Relaxed structures from a DFT study of H on N's site at the threading mixed (a+c) dislocation in GaN (P63mc)

They can include metastable forms and reference structures, such as a clean host or a free molecule. Learned potentials proposed many of the starting structures, and made any amorphous part.

The defect in the dipole's cell (Ga336HN335, charge -2), relaxed in r2SCAN:
672
Lattice="19.2073 -19.3712 2.4399 18.9034 19.3712 -3.2153 0 0 10.3674" pbc="T T T"
N 21.735 9.211 -1.761
N 17.023 11.95 -1.794
N 23.364 11.995 -1.774
N 20.213 11.971 -1.718
N 15.714 14.786 -1.697
N 18.831 14.751 -1.601
N 21.971 14.761 -1.603
Ga 28.05 7.46 -1.526
Ga 13.732 10.085 -1.475
Ga 26.464 10.17 -1.371
N 20.65 17.54 -1.393
N 17.483 17.564 -1.391
Ga 15.32 7.257 -1.34
Ga 26.633 4.716 -1.165
Ga 24.93 7.425 -1.212
Ga 16.931 10.088 -1.221
Ga 23.321 10.158 -1.167
Ga 15.407 12.916 -1.23
Ga 24.957 12.922 -1.169
Ga 18.568 7.336 -1.118
Ga 21.774 7.386 -1.081
Ga 20.142 10.124 -1.118
Ga 18.619 12.888 -1.074
Ga 21.804 12.907 -1.058
Ga 23.513 4.656 -0.963
Ga 28.564 2.075 -0.862
Ga 20.34 4.611 -0.919
Ga 17.264 15.683 -0.928
Ga 20.415 15.673 -0.894
Ga 25.426 1.936 -0.76
Ga 22.281 1.876 -0.668
Ga 19.088 18.453 -0.677
Ga 35.304 0.953 -0.61
Ga 32.186 1.161 -0.642
Ga 19.128 1.828 -0.636
N 32.542 4.775 -0.431
N 7.072 4.649 -0.26
Ga 12.842 0.545 -0.117
Ga 34.122 3.746 -0.143
N 10.351 4.577 -0.085
Ga 9.875 0.85 0.048
N 8.861 7.402 -0.035
Ga 3.555 0.926 0.074
Ga 6.724 0.922 0.06
N 10.538 10.203 0.149
N 29.555 4.8 0.245
Ga 16.783 -3.792 0.309
Ga 5.431 3.704 0.281
N 12.124 7.307 0.267
Ga 8.646 3.672 0.354
N 13.732 4.391 0.442
N 27.985 7.482 0.413
Ga 7.205 6.48 0.473
N 13.761 10.106 0.504
N 31.987 -4.67 0.563
Ga 11.923 3.577 0.583
N 15.346 7.247 0.633
N 26.417 10.193 0.573
N 12.205 -4.758 0.726
Ga 31.193 4.058 0.706
Ga 10.424 6.416 0.675
N 24.903 7.423 0.735
N 16.947 10.085 0.746
N 15.431 12.907 0.749
Ga 15.4 -6.581 0.826
N 26.601 4.695 0.78
N 18.581 7.314 0.844
N 20.138 10.126 0.839
N 23.296 10.169 0.783
N 24.911 12.955 0.779
N 10.65 -7.421 0.882
Ga 31.455 -6.387 0.935
N 17.127 4.493 0.937
Ga 29.614 6.605 0.86
N 21.77 7.375 0.872
Ga 12.09 9.192 0.93
N 18.612 12.903 0.888
N 21.777 12.929 0.896
N 33.531 -1.747 1.015
N 20.36 4.579 1.041
N 23.517 4.633 0.987
N 17.226 15.714 1.038
N 28.617 2.003 1.078
Ga 13.678 6.28 1.06
Ga 28.03 9.277 1.053
N 20.374 15.707 1.063
N 7.564 -7.377 1.242
Ga 13.847 -4.052 1.186
N 30.265 -0.591 1.237
N 25.453 1.899 1.196
Ga 13.777 11.957 1.204
Ga 12.283 -6.574 1.332
N 9.234 -4.654 1.275
N 32.19 1.285 1.277
N 19.15 1.783 1.322
N 22.305 1.843 1.288
Ga 26.519 6.533 1.294
Ga 15.31 9.133 1.252
Ga 24.897 9.25 1.342
N 19.059 18.491 1.277
Ga 33.315 -3.651 1.391
N 27.281 -0.798 1.45
N 35.311 1.017 1.352
N 15.995 1.644 1.353
Ga 28.213 3.833 1.37
Ga 16.968 6.384 1.429
Ga 18.539 9.181 1.441
Ga 16.985 11.945 1.42
Ga 10.701 -9.23 1.492
N 6.182 -4.6 1.514
Ga 23.385 6.484 1.509
Ga 21.739 9.222 1.471
Ga 20.191 11.968 1.509
Ga 23.363 11.992 1.461
Ga 15.602 14.741 1.532
N 11.199 -1.974 1.571
N 21.048 -0.956 1.629
N 24.188 -0.907 1.559
Ga 15.581 3.518 1.586
Ga 25.139 3.75 1.64
Ga 20.205 6.445 1.555
Ga 18.771 14.736 1.629
Ga 21.938 14.748 1.63
N 29.285 -3.504 1.691
N 8.061 -1.838 1.7
N 14.752 -1.357 1.703
N 17.883 -1.049 1.711
Ga 18.806 3.652 1.74
Ga 21.998 3.705 1.747
Ga 9.175 -6.495 1.784
N 4.907 -1.822 1.785
Ga 35.13 -0.878 1.776
Ga 32.082 -0.721 1.808
N 12.822 0.577 1.813
N 34.116 3.841 1.795
Ga 17.442 17.536 1.834
Ga 20.614 17.519 1.834
Ga 10.837 -3.814 1.855
N 22.986 -3.704 1.9
N 26.158 -3.657 1.901
Ga 27.114 1.06 1.899
Ga 30.3 1.3 1.889
N 19.85 -3.743 1.998
N 9.889 0.892 2
N 3.585 0.951 2.03
N 6.75 0.951 2.015
Ga 23.945 0.964 1.987
N 23.057 -14.72 2.137
N 24.81 -6.457 2.138
Ga 7.78 -3.698 2.149
Ga 28.96 -1.697 2.074
Ga 17.654 0.838 2.096
Ga 20.788 0.918 2.051
N 19.88 -14.727 2.195
N 21.615 -6.488 2.168
N 16.761 -3.874 2.245
Ga 33.75 1.983 2.162
N 5.461 3.728 2.239
N 21.619 -11.981 2.27
N 24.823 -11.96 2.264
N 20.087 -9.25 2.349
N 23.265 -9.224 2.255
N 26.492 -9.184 2.33
N 28.073 -6.383 2.318
Ga 4.657 -3.684 2.281
Ga 22.685 -1.832 2.334
Ga 25.838 -1.774 2.267
Ga 14.644 0.586 2.253
N 8.677 3.708 2.316
N 16.749 -14.679 2.367
N 18.46 -11.977 2.421
N 18.471 -6.533 2.359
Ga 19.534 -1.877 2.417
Ga 12.873 -1.393 2.412
Ga 9.704 -0.993 2.399
N 7.23 6.498 2.434
Ga 19.586 -18.454 2.547
Ga 16.379 -2.029 2.527
Ga 3.352 -0.916 2.517
Ga 6.522 -0.92 2.472
N 11.951 3.603 2.539
N 31.093 3.817 2.526
N 16.938 -9.251 2.607
Ga 24.632 -4.574 2.609
Ga 27.953 -4.431 2.646
N 10.459 6.437 2.641
Ga 21.456 -15.684 2.735
N 15.333 -11.929 2.729
Ga 21.468 -4.621 2.66
Ga 11.554 1.707 2.73
Ga 8.375 1.828 2.745
Ga 5.199 1.859 2.732
Ga 18.305 -15.69 2.836
Ga 23.238 -7.365 2.823
N 15.341 -6.551 2.764
Ga 18.377 -4.68 2.843
Ga 2.021 1.849 2.752
N 29.551 6.568 2.792
Ga 20.046 -12.926 2.938
Ga 23.214 -12.902 2.86
Ga 21.692 -10.153 2.931
Ga 24.878 -10.111 2.915
Ga 20.085 -7.413 2.935
Ga 26.455 -7.295 2.883
N 31.423 -6.42 2.905
Ga 32.692 4.751 2.851
N 12.12 9.196 2.903
N 13.789 -9.229 2.999
N 13.727 -3.767 3.003
Ga 7.088 4.625 2.962
N 13.736 6.295 3.038
N 27.979 9.258 2.993
Ga 18.544 -10.173 3.106
Ga 28.089 -10.101 3.063
Ga 10.352 4.54 3.127
Ga 16.918 -12.908 3.16
N 12.198 -11.88 3.173
Ga 16.968 -7.438 3.224
Ga 29.697 -7.278 3.211
N 26.464 6.494 3.237
Ga 8.847 7.396 3.181
N 15.329 9.154 3.221
N 13.748 12.047 3.166
N 12.22 -6.515 3.271
Ga 15.314 -4.717 3.324
N 28.113 3.737 3.305
N 24.868 9.236 3.288
Ga 15.412 -10.145 3.432
N 10.642 -9.193 3.433
N 33.303 -3.622 3.351
N 16.99 6.372 3.393
N 18.551 9.181 3.401
N 21.731 9.213 3.423
Ga 10.493 10.213 3.37
N 16.995 11.968 3.388
N 23.359 11.996 3.41
Ga 13.822 -12.812 3.549
N 15.536 3.523 3.531
Ga 29.702 4.768 3.488
N 20.194 6.425 3.511
N 23.35 6.456 3.459
Ga 12.08 7.302 3.476
N 20.201 11.976 3.466
N 15.534 14.795 3.495
Ga 31.735 -4.646 3.62
N 25.07 3.7 3.585
N 18.772 14.753 3.588
N 21.95 14.762 3.584
Ga 13.843 -7.44 3.664
N 9.114 -6.451 3.727
N 32.064 -0.806 3.661
N 35.118 -0.839 3.728
N 18.768 3.623 3.698
N 21.947 3.664 3.7
Ga 13.765 4.422 3.676
Ga 28.059 7.457 3.666
Ga 13.697 10.148 3.72
N 10.74 -3.729 3.79
N 30.191 1.176 3.802
Ga 15.309 7.28 3.845
Ga 26.465 10.169 3.813
N 20.642 17.536 3.79
N 17.471 17.554 3.791
Ga 12.271 -10.105 3.857
N 23.878 0.914 3.942
N 27.041 1.012 3.856
Ga 12.354 -4.719 3.972
N 28.88 -1.726 4.016
N 17.606 0.797 4.045
N 20.733 0.87 4.004
Ga 26.641 4.714 4.021
Ga 24.933 7.424 3.973
Ga 16.921 10.1 3.967
Ga 23.32 10.158 4.017
Ga 15.381 12.917 3.986
Ga 24.955 12.921 4.015
Ga 10.717 -7.41 4.126
N 7.713 -3.648 4.094
N 33.734 2.077 4.107
Ga 18.564 7.341 4.066
Ga 21.774 7.387 4.103
Ga 20.138 10.127 4.067
Ga 18.605 12.888 4.116
Ga 21.798 12.906 4.127
N 4.606 -3.644 4.232
N 25.782 -1.825 4.224
N 14.607 0.558 4.186
Ga 17.088 4.552 4.15
Ga 23.518 4.655 4.221
N 22.632 -1.883 4.287
Ga 33.475 -1.771 4.264
N 12.82 -1.319 4.347
Ga 28.607 2.051 4.319
Ga 20.341 4.614 4.265
Ga 17.189 15.685 4.26
Ga 20.386 15.672 4.291
N 19.483 -1.931 4.371
N 6.469 -0.874 4.428
N 9.647 -0.942 4.358
Ga 25.436 1.933 4.425
N 19.612 -18.418 4.504
Ga 7.591 -7.382 4.483
Ga 9.264 -4.684 4.519
N 16.377 -2.105 4.476
N 3.309 -0.876 4.471
Ga 30.39 -0.643 4.454
Ga 19.13 1.83 4.547
Ga 22.287 1.876 4.516
Ga 19.08 18.446 4.507
N 21.425 -4.66 4.611
N 24.623 -4.61 4.567
Ga 35.234 0.96 4.56
Ga 15.977 1.723 4.575
N 21.483 -15.658 4.689
N 27.987 -4.454 4.681
Ga 27.33 -0.774 4.653
N 11.493 1.789 4.688
Ga 31.858 1.788 4.711
N 1.979 1.888 4.707
N 5.16 1.898 4.687
N 8.339 1.874 4.702
N 18.325 -15.652 4.786
N 23.23 -12.883 4.815
N 23.22 -7.379 4.78
N 26.466 -7.306 4.85
N 18.304 -4.733 4.787
Ga 6.171 -4.617 4.751
Ga 11.147 -2.065 4.805
Ga 24.191 -0.871 4.785
N 32.646 4.956 4.75
N 20.05 -12.905 4.888
N 21.684 -10.148 4.883
N 24.889 -10.105 4.874
N 20.043 -7.428 4.883
Ga 8.029 -1.874 4.927
Ga 14.727 -1.275 4.941
Ga 17.87 -0.986 4.932
Ga 21.038 -0.916 4.855
N 7.074 4.65 4.924
N 28.114 -10.101 5.031
Ga 4.874 -1.845 5.014
Ga 34.12 3.799 5.032
N 16.902 -12.868 5.102
N 18.518 -10.163 5.051
Ga 22.997 -3.667 5.121
Ga 26.216 -3.604 5.079
Ga 12.842 0.544 5.067
N 10.351 4.579 5.099
N 16.905 -7.457 5.166
N 29.73 -7.287 5.183
Ga 19.852 -3.701 5.229
Ga 29.573 -3.257 5.205
Ga 9.875 0.849 5.231
Ga 6.723 0.921 5.243
N 8.862 7.407 5.15
Ga 18.044 -17.518 5.259
N 15.2 -4.802 5.26
Ga 3.552 0.926 5.257
N 10.537 10.222 5.344
Ga 19.928 -14.763 5.429
Ga 23.09 -14.746 5.365
N 15.368 -10.134 5.37
Ga 21.623 -6.457 5.399
Ga 24.807 -6.412 5.367
N 29.568 4.867 5.413
N 12.123 7.315 5.45
N 13.773 -12.787 5.477
Ga 21.65 -11.99 5.503
Ga 24.835 -11.962 5.488
Ga 23.276 -9.206 5.483
Ga 26.485 -9.159 5.544
Ga 28.063 -6.311 5.498
N 31.286 -4.387 5.478
Ga 16.789 -3.789 5.491
Ga 5.432 3.704 5.465
Ga 8.646 3.673 5.537
Ga 16.825 -14.725 5.612
Ga 20.118 -9.239 5.585
N 13.771 -7.463 5.603
Ga 18.499 -6.501 5.598
Ga 31.21 3.912 5.601
N 13.731 4.396 5.625
N 27.991 7.499 5.603
Ga 18.513 -11.995 5.661
Ga 7.207 6.482 5.657
N 13.75 10.143 5.682
N 12.21 -10.113 5.794
Ga 16.992 -9.256 5.848
Ga 11.924 3.579 5.766
N 15.341 7.26 5.814
N 26.413 10.2 5.756
N 12.206 -4.758 5.91
Ga 10.425 6.419 5.857
N 24.904 7.425 5.918
N 16.942 10.099 5.929
N 15.419 12.935 5.945
Ga 15.404 -11.951 5.974
Ga 15.404 -6.578 6.009
N 26.606 4.701 5.96
Ga 29.634 6.62 6.045
N 18.578 7.319 6.028
N 20.135 10.128 6.023
N 23.294 10.17 5.967
N 24.908 12.957 5.963
N 10.65 -7.421 6.065
Ga 31.291 -6.295 6.086
N 17.126 4.497 6.119
N 21.771 7.376 6.056
Ga 12.094 9.205 6.112
N 18.606 12.906 6.074
N 21.774 12.929 6.08
Ga 13.852 -9.258 6.243
N 33.516 -1.732 6.214
N 30.391 -1.48 6.248
N 20.361 4.582 6.224
N 23.522 4.634 6.171
Ga 13.678 6.285 6.243
Ga 28.029 9.289 6.236
N 17.193 15.717 6.21
N 20.363 15.706 6.243
N 28.699 2.01 6.283
Ga 12.283 -11.919 6.422
N 7.563 -7.378 6.425
Ga 13.849 -4.051 6.365
N 25.47 1.903 6.38
Ga 15.3 9.153 6.429
Ga 13.728 12.037 6.372
Ga 12.283 -6.573 6.515
N 9.233 -4.655 6.458
N 35.321 0.993 6.519
N 15.996 1.646 6.535
N 19.152 1.785 6.505
N 22.312 1.845 6.472
Ga 28.25 3.868 6.507
Ga 26.527 6.54 6.472
Ga 24.897 9.252 6.525
N 19.052 18.49 6.461
Ga 33.155 -3.58 6.584
N 27.29 -0.784 6.614
N 32.126 1.088 6.571
Ga 16.965 6.39 6.611
Ga 18.534 9.187 6.624
Ga 16.972 11.96 6.612
Ga 23.361 11.993 6.644
Ga 10.702 -9.229 6.674
N 6.175 -4.6 6.698
N 24.193 -0.902 6.739
Ga 20.205 6.448 6.738
Ga 23.387 6.486 6.692
Ga 21.737 9.223 6.654
Ga 20.186 11.971 6.694
Ga 15.521 14.776 6.718
N 11.199 -1.975 6.755
N 21.051 -0.952 6.81
Ga 15.584 3.52 6.771
Ga 25.149 3.756 6.822
Ga 18.748 14.741 6.808
Ga 21.931 14.749 6.812
N 8.06 -1.839 6.883
N 14.755 -1.353 6.886
N 17.886 -1.045 6.893
Ga 18.807 3.655 6.923
Ga 22.001 3.707 6.929
Ga 9.174 -6.495 6.968
Ga 10.835 -3.814 7.039
N 26.128 -3.65 7.044
N 4.903 -1.824 6.969
Ga 35.124 -0.889 6.957
Ga 32.005 -0.774 7.007
N 12.822 0.576 6.996
N 34.083 3.789 6.974
Ga 17.433 17.528 7.016
Ga 20.609 17.517 7.017
N 22.983 -3.698 7.076
H 28.829 -3.501 7.117
Ga 27.15 1.104 7.068
N 17.998 -17.471 7.213
N 19.853 -3.737 7.179
N 3.584 0.949 7.213
N 6.749 0.949 7.198
N 9.888 0.891 7.183
Ga 20.792 0.921 7.233
Ga 23.954 0.971 7.17
N 23.059 -14.72 7.32
N 24.815 -6.451 7.328
Ga 7.776 -3.699 7.333
Ga 28.888 -1.524 7.34
Ga 17.656 0.84 7.279
Ga 30.514 1.938 7.284
Ga 33.767 1.911 7.282
N 19.885 -14.727 7.379
N 24.825 -11.959 7.447
N 23.269 -9.222 7.438
N 21.62 -6.483 7.351
N 16.764 -3.867 7.427
Ga 25.82 -1.762 7.446
Ga 14.645 0.587 7.436
N 5.459 3.727 7.423
N 21.623 -11.98 7.454
N 20.093 -9.244 7.532
N 26.495 -9.185 7.509
N 18.479 -6.523 7.541
N 28.075 -6.381 7.466
Ga 4.647 -3.685 7.465
Ga 22.682 -1.826 7.516
N 8.675 3.706 7.5
N 16.777 -14.657 7.555
N 18.471 -11.967 7.606
Ga 19.536 -1.873 7.6
Ga 12.876 -1.397 7.595
Ga 9.704 -0.995 7.582
N 31 3.809 7.619
N 7.229 6.497 7.617
Ga 19.57 -18.451 7.728
Ga 16.381 -2.024 7.709
Ga 3.347 -0.918 7.701
Ga 6.52 -0.922 7.656
N 11.951 3.6 7.722
N 16.953 -9.227 7.789
Ga 21.464 -4.617 7.843
Ga 24.599 -4.57 7.794
N 10.458 6.43 7.824
Ga 21.457 -15.684 7.919
N 15.362 -11.872 7.913
N 15.346 -6.539 7.947
Ga 27.703 -4.525 7.866
Ga 11.554 1.705 7.913
Ga 2.019 1.845 7.934
Ga 8.374 1.826 7.928
Ga 5.198 1.857 7.915
Ga 18.306 -15.692 8.02
Ga 23.216 -12.902 8.044
Ga 23.239 -7.365 8.009
N 31.412 -6.296 8.048
Ga 18.379 -4.673 8.027
Ga 32.622 4.666 7.971
N 29.544 6.561 7.988
Ga 20.049 -12.926 8.121
Ga 21.695 -10.152 8.115
Ga 24.879 -10.112 8.098
Ga 20.088 -7.409 8.119
Ga 26.458 -7.311 8.07
Ga 7.088 4.624 8.145
N 12.126 9.178 8.085
N 13.796 -9.208 8.183
N 13.726 -3.759 8.183
N 13.738 6.285 8.222
N 27.977 9.261 8.177
Ga 16.919 -12.889 8.34
Ga 18.549 -10.165 8.29
Ga 28.095 -10.093 8.251
Ga 10.35 4.535 8.31
N 13.829 11.922 8.34
N 12.205 -11.838 8.36
Ga 16.975 -7.422 8.409
Ga 29.746 -7.232 8.404
N 26.457 6.495 8.418
Ga 8.849 7.393 8.364
N 15.357 9.112 8.4
N 12.219 -6.505 8.454
Ga 15.316 -4.706 8.506
N 33.199 -3.566 8.525
N 28.098 3.747 8.466
N 24.868 9.237 8.472
Ga 10.506 10.215 8.542
Ga 15.427 -10.11 8.617
N 10.637 -9.175 8.615
N 17 6.358 8.576
N 23.349 6.455 8.642
N 18.56 9.172 8.584
N 15.537 3.519 8.715
Ga 29.69 4.767 8.672
N 20.197 6.421 8.695
Ga 12.078 7.291 8.657
Ga 13.84 -12.736 8.759
Ga 13.846 -7.425 8.848
N 25.064 3.701 8.768
N 9.11 -6.445 8.911
N 35.109 -0.833 8.912
N 18.769 3.619 8.881
N 21.945 3.663 8.883
Ga 13.764 4.415 8.859
Ga 12.27 -10.074 9.039
N 10.738 -3.725 8.974
N 32.044 -0.676 8.956
N 27.029 1.012 9.02
Ga 31.472 -4.376 9.128
N 23.871 0.913 9.124
N 30.256 1.317 9.078
Ga 12.355 -4.711 9.156
N 28.817 -1.685 9.211
N 17.604 0.795 9.228
N 20.729 0.868 9.186
N 33.803 2.045 9.238
Ga 10.715 -7.397 9.311
N 7.71 -3.646 9.278
Ga 17.091 4.545 9.335
N 4.601 -3.643 9.414
N 25.745 -1.835 9.397
Ga 33.468 -1.787 9.437
N 14.606 0.557 9.369
N 22.613 -1.886 9.468
N 12.818 -1.318 9.531
N 9.646 -0.941 9.542
N 19.474 -1.933 9.554
N 6.467 -0.873 9.611
N 19.61 -18.425 9.686
Ga 7.588 -7.377 9.667
Ga 9.261 -4.679 9.703
N 24.562 -4.617 9.75
N 16.373 -2.108 9.66
N 3.306 -0.876 9.655
Ga 30.269 -0.587 9.711
N 21.401 -4.666 9.793
N 27.718 -4.565 9.775
Ga 15.976 1.721 9.759
N 21.477 -15.661 9.874
Ga 6.168 -4.615 9.934
Ga 27.255 -0.759 9.887
N 11.493 1.789 9.871
N 1.985 1.888 9.889
N 5.161 1.898 9.87
N 8.339 1.874 9.885
N 18.313 -15.66 9.972
N 23.226 -12.888 9.999
N 23.211 -7.388 9.963
N 26.456 -7.337 10.035
N 18.292 -4.739 9.971
Ga 11.145 -2.063 9.989
Ga 21.026 -0.916 10.041
Ga 24.166 -0.872 9.974
N 20.043 -12.91 10.072
N 21.678 -10.153 10.067
N 24.883 -10.115 10.057
N 20.036 -7.434 10.067
Ga 29.365 -3.522 10.122
Ga 8.027 -1.873 10.11
Ga 14.724 -1.276 10.125
Ga 17.864 -0.987 10.117
N 18.509 -10.173 10.236
N 28.118 -10.102 10.217
Ga 4.872 -1.845 10.197
N 16.887 -12.89 10.287
Ga 22.961 -3.67 10.314
Ga 26.125 -3.612 10.317
Ga 18.046 -17.527 10.433
N 16.898 -7.467 10.352
N 29.764 -7.262 10.381
N 15.193 -4.804 10.443
Ga 19.837 -3.704 10.416
Ga 23.086 -14.749 10.548
Ga 24.798 -6.421 10.546
Ga 19.918 -14.768 10.612
N 15.357 -10.154 10.56
Ga 21.616 -6.462 10.583
N 13.752 -12.837 10.699
Ga 21.645 -11.995 10.686
Ga 24.831 -11.968 10.672
Ga 23.271 -9.212 10.667
Ga 26.479 -9.175 10.734
Ga 28.042 -6.34 10.71
Ga 16.796 -14.75 10.788
Ga 18.501 -12.007 10.842
Ga 20.11 -9.246 10.769
N 13.768 -7.467 10.788
Ga 18.493 -6.508 10.784
N 12.206 -10.117 10.978
Ga 16.983 -9.268 11.034
Ga 15.39 -11.979 11.158
Ga 13.848 -9.263 11.427
Ga 12.273 -11.922 11.604
N 18.022 -17.471 12.391
